Relaxed structures: Pbcn MgNb2O6(100) on P21 HfZrO4(102) [ferroelectric hafnia (210)]

2 cells of MgNb2O6(100) on 1 of HfZrO4(102), with [001] along [010]; the film is strained by +0.9% and +0.0% in the plane and −0.3% along its normal. The learned potential PET-MAD placed the film on the substrate, for up to three pairs of terminations. DFT then relaxed up to 6 Å on each side of the interface, with the rest of the substrate held and the rest of the film rigid, and the same atoms of each slab alone.

The interface (16 Hf, 12 Mg, 24 Nb, 136 O and 16 Zr atoms), relaxed in r2SCAN+rVV10:
204
Lattice="5.0603 0 0 0 11.3636 0 0 0 53.76" pbc="T T F"
O 3.863 0.816 7.237
O 4.167 6.34 7.213
Hf 4.895 10.657 7.903
Zr 2.976 5.015 8.027
O 3.683 9.043 8.003
O 4.101 3.392 8.202
O 1.099 8.945 8.177
O 1.585 3.357 8.286
O 1.571 0.053 8.601
Hf 2.758 1.746 8.636
Zr 4.928 7.431 8.734
O 1.618 6.195 8.939
Zr 2.411 9.535 9.619
O 4.12 10.899 9.705
O 4.08 5.517 9.751
Hf 0.184 3.65 9.896
O 3.896 2.052 10.317
O 3.73 8.04 10.447
O 1.351 1.99 10.531
O 1.188 7.996 10.645
O 1.826 4.446 10.942
Hf 2.453 6.366 10.968
Zr 0.037 0.485 11.291
O 1.762 10.671 11.258
Zr 2.586 2.762 12.047
O 4.407 3.862 11.96
Hf 5.035 8.244 12.313
O 4.311 10.126 12.324
O 3.782 6.528 12.619
O 3.784 1.19 12.824
O 1.254 6.458 12.774
O 1.252 1.119 12.979
O 1.805 8.882 13.252
Hf 2.516 10.784 13.275
O 1.832 3.837 13.59
Zr 5.04 4.938 13.565
O 4.362 8.28 14.335
Zr 2.51 7.18 14.36
Hf 5.046 1.334 14.649
O 4.335 3.236 14.673
O 3.782 10.998 14.946
O 1.254 10.928 15.101
O 3.784 5.66 15.151
O 1.252 5.589 15.305
O 1.805 1.988 15.578
Hf 2.516 3.89 15.602
O 1.832 8.307 15.917
Zr 5.04 9.408 15.892
Zr 2.51 0.286 16.686
O 4.362 1.387 16.661
Hf 5.046 5.804 16.976
O 4.335 7.706 17
O 3.782 4.105 17.273
O 1.254 4.034 17.427
O 3.784 10.13 17.477
O 1.252 10.059 17.632
O 1.805 6.458 17.905
Hf 2.516 8.36 17.929
O 1.832 1.414 18.244
Zr 5.04 2.514 18.218
Zr 2.51 4.756 19.013
O 4.362 5.857 18.988
O 4.335 0.813 19.326
Hf 5.046 10.274 19.303
O 3.782 8.575 19.599
O 3.784 3.236 19.804
O 1.254 8.504 19.754
O 1.238 3.157 19.959
O 1.807 10.921 20.223
Hf 2.524 1.456 20.261
Zr 0.017 6.954 20.534
O 1.863 5.858 20.584
Zr 2.537 9.206 21.317
O 4.314 10.355 21.337
Hf 0.006 3.396 21.621
O 4.361 5.275 21.703
O 3.796 1.774 21.929
O 1.234 1.579 22.067
O 3.828 7.685 22.084
O 1.311 7.557 22.286
O 1.779 4.025 22.515
Hf 2.586 5.883 22.677
Zr 5.019 0.114 22.939
O 1.705 10.203 22.871
Zr 2.477 2.314 23.638
O 4.137 3.643 23.852
Hf 0.065 7.823 23.867
O 4.247 9.635 24.08
O 3.673 0.749 24.307
O 1.211 5.961 24.375
O 3.745 6.423 24.46
O 1.24 0.637 24.564
Hf 2.493 10.358 24.786
O 1.589 8.551 24.996
O 1.462 3.212 25.133
Zr 0.021 4.633 25.331
Mg 2.28 6.91 25.873
Mg 1.462 1.488 26.309
O 2.369 10.912 26.84
O 0.063 6.488 26.905
O 2.548 5.253 26.976
O 4.957 0.911 27.235
O 0.19 3.704 27.33
O 2.845 8.154 27.368
O 0.259 9.237 27.418
O 2.682 2.509 27.47
Nb 1.864 4.192 28.25
Nb 4.477 7.619 28.182
Nb 1.831 9.792 28.235
Nb 4.32 2.077 28.389
O 1.02 8.022 29.442
O 3.497 9.495 29.445
O 0.942 2.415 29.503
O 3.478 3.867 29.462
O 0.949 5.26 29.598
O 3.512 6.63 29.614
O 0.974 10.884 29.598
O 3.456 0.923 29.66
Nb 1.819 1.284 30.849
Nb 1.872 6.965 30.816
Nb 4.353 10.538 30.809
Nb 4.389 4.918 30.851
O 0.209 0.836 31.739
O 2.741 5.334 31.738
O 0.209 6.518 31.739
O 2.741 11.016 31.738
O 2.644 2.432 31.963
O 0.117 3.735 31.965
O 2.644 8.114 31.963
O 0.117 9.417 31.965
Mg 4.357 2.144 33.078
Mg 1.829 4.026 33.077
Mg 4.357 7.826 33.078
Mg 1.829 9.708 33.077
O 1.011 2.433 34.192
O 3.54 3.738 34.19
O 1.011 8.115 34.192
O 3.54 9.42 34.19
O 3.447 0.84 34.417
O 0.916 5.332 34.415
O 3.447 6.522 34.417
O 0.916 11.014 34.415
Nb 1.817 1.287 35.326
Nb 4.348 4.883 35.325
Nb 1.817 6.969 35.326
Nb 4.348 10.565 35.325
O 0.151 0.957 36.521
O 2.682 5.213 36.519
O 0.151 6.639 36.521
O 2.682 10.895 36.519
O 2.68 2.372 36.694
O 0.151 3.798 36.691
O 2.68 8.054 36.694
O 0.151 9.48 36.691
Nb 4.346 2.042 37.887
Nb 1.818 4.129 37.884
Nb 4.346 7.723 37.887
Nb 1.818 9.81 37.884
O 0.915 2.492 38.795
O 3.446 3.679 38.795
O 0.915 8.174 38.795
O 3.446 9.361 38.795
O 3.537 0.897 39.021
O 1.01 5.272 39.021
O 3.537 6.579 39.021
O 1.01 10.953 39.021
Mg 1.825 1.185 40.134
Mg 4.357 4.985 40.135
Mg 1.825 6.867 40.134
Mg 4.357 10.667 40.135
O 2.644 5.278 41.249
O 2.644 10.96 41.249
O 0.114 0.892 41.251
O 0.114 6.574 41.251
O 2.739 2.495 41.471
O 0.208 3.677 41.472
O 2.739 8.177 41.471
O 0.208 9.359 41.472
Nb 4.369 2.046 42.378
Nb 1.849 4.113 42.381
Nb 4.369 7.728 42.378
Nb 1.849 9.795 42.381
O 0.95 2.355 43.57
O 3.501 3.789 43.608
O 0.95 8.037 43.57
O 3.501 9.471 43.608
O 3.539 0.982 43.751
O 1.023 5.112 43.831
O 3.539 6.664 43.751
O 1.023 10.794 43.831
Nb 1.855 1.263 44.893
Nb 1.855 6.945 44.893
Nb 4.42 4.742 45.053
Nb 4.42 10.424 45.053
O 0.406 0.612 45.951
O 2.411 2.5 46.047
O 3.052 5.629 46.002
O 0.406 6.293 45.951
O 2.411 8.182 46.047
O 3.052 11.311 46.002
O 4.912 3.494 46.217
O 4.912 9.175 46.217
Mg 4.106 1.784 46.549
Mg 4.106 7.466 46.549

The strained slab of Pbcn MgNb2O6(100) alone (12 Mg, 24 Nb and 72 O atoms), relaxed in r2SCAN+rVV10:
108
Lattice="5.0603 0 0 0 11.3636 0 0 0 33.6" pbc="T T F"
Mg 1.624 1.559 6.85
Mg 1.624 7.241 6.849
O 2.436 5.532 7.211
O 2.436 11.214 7.211
O 4.989 0.838 7.36
O 0.566 3.396 7.408
O 4.989 6.52 7.359
O 0.566 9.078 7.408
O 2.987 2.729 7.454
O 2.987 8.411 7.454
Nb 1.933 4.278 8.366
Nb 1.933 9.96 8.366
Nb 4.429 2.067 8.521
Nb 4.429 7.749 8.521
O 3.59 3.893 9.583
O 3.59 9.575 9.583
O 1.046 2.362 9.659
O 1.046 8.044 9.659
O 3.515 0.974 9.838
O 1.004 5.23 9.806
O 3.515 6.656 9.838
O 1.004 10.912 9.806
Nb 1.878 1.289 11.031
Nb 4.42 4.901 11.028
Nb 1.878 6.971 11.031
Nb 4.42 10.582 11.028
O 0.247 0.841 11.936
O 2.779 5.339 11.935
O 0.247 6.523 11.936
O 2.779 11.021 11.935
O 2.683 2.437 12.16
O 0.156 3.74 12.162
O 2.683 8.119 12.16
O 0.156 9.422 12.162
Mg 4.396 2.149 13.275
Mg 1.868 4.031 13.273
Mg 4.396 7.831 13.275
Mg 1.868 9.713 13.273
O 1.05 2.438 14.388
O 3.578 3.743 14.387
O 1.05 8.12 14.388
O 3.578 9.425 14.387
O 3.486 0.845 14.614
O 0.955 5.337 14.612
O 3.486 6.527 14.614
O 0.955 11.019 14.612
Nb 1.856 1.292 15.523
Nb 4.387 4.888 15.522
Nb 1.856 6.974 15.523
Nb 4.387 10.57 15.522
O 0.19 0.962 16.718
O 2.721 5.218 16.715
O 0.19 6.643 16.718
O 2.721 10.9 16.715
O 2.719 2.377 16.891
O 0.19 3.803 16.887
O 2.719 8.058 16.891
O 0.19 9.485 16.887
Nb 4.385 2.046 18.084
Nb 1.857 4.133 18.081
Nb 4.385 7.728 18.084
Nb 1.857 9.815 18.081
O 0.954 2.497 18.992
O 3.485 3.684 18.991
O 0.954 8.178 18.992
O 3.485 9.366 18.991
O 3.576 0.901 19.218
O 1.048 5.277 19.218
O 3.576 6.583 19.218
O 1.048 10.958 19.218
Mg 1.863 1.19 20.331
Mg 4.396 4.99 20.332
Mg 1.863 6.872 20.331
Mg 4.396 10.672 20.332
O 0.153 0.897 21.447
O 2.682 5.283 21.446
O 0.153 6.579 21.447
O 2.682 10.965 21.446
O 2.778 2.5 21.667
O 0.247 3.682 21.669
O 2.778 8.182 21.667
O 0.247 9.364 21.669
Nb 4.407 2.051 22.575
Nb 1.888 4.118 22.578
Nb 4.407 7.733 22.575
Nb 1.888 9.8 22.578
O 0.988 2.36 23.766
O 3.54 3.794 23.805
O 0.988 8.042 23.766
O 3.54 9.476 23.805
O 3.578 0.987 23.948
O 3.578 6.669 23.948
O 1.062 5.117 24.028
O 1.062 10.799 24.028
Nb 1.894 1.268 25.09
Nb 1.894 6.95 25.09
Nb 4.458 4.747 25.25
Nb 4.458 10.428 25.25
O 0.445 0.616 26.148
O 0.445 6.298 26.148
O 2.45 2.505 26.243
O 3.091 5.634 26.198
O 2.45 8.187 26.243
O 3.091 11.315 26.198
O 4.951 3.498 26.413
O 4.951 9.18 26.413
Mg 4.144 1.789 26.746
Mg 4.144 7.471 26.746
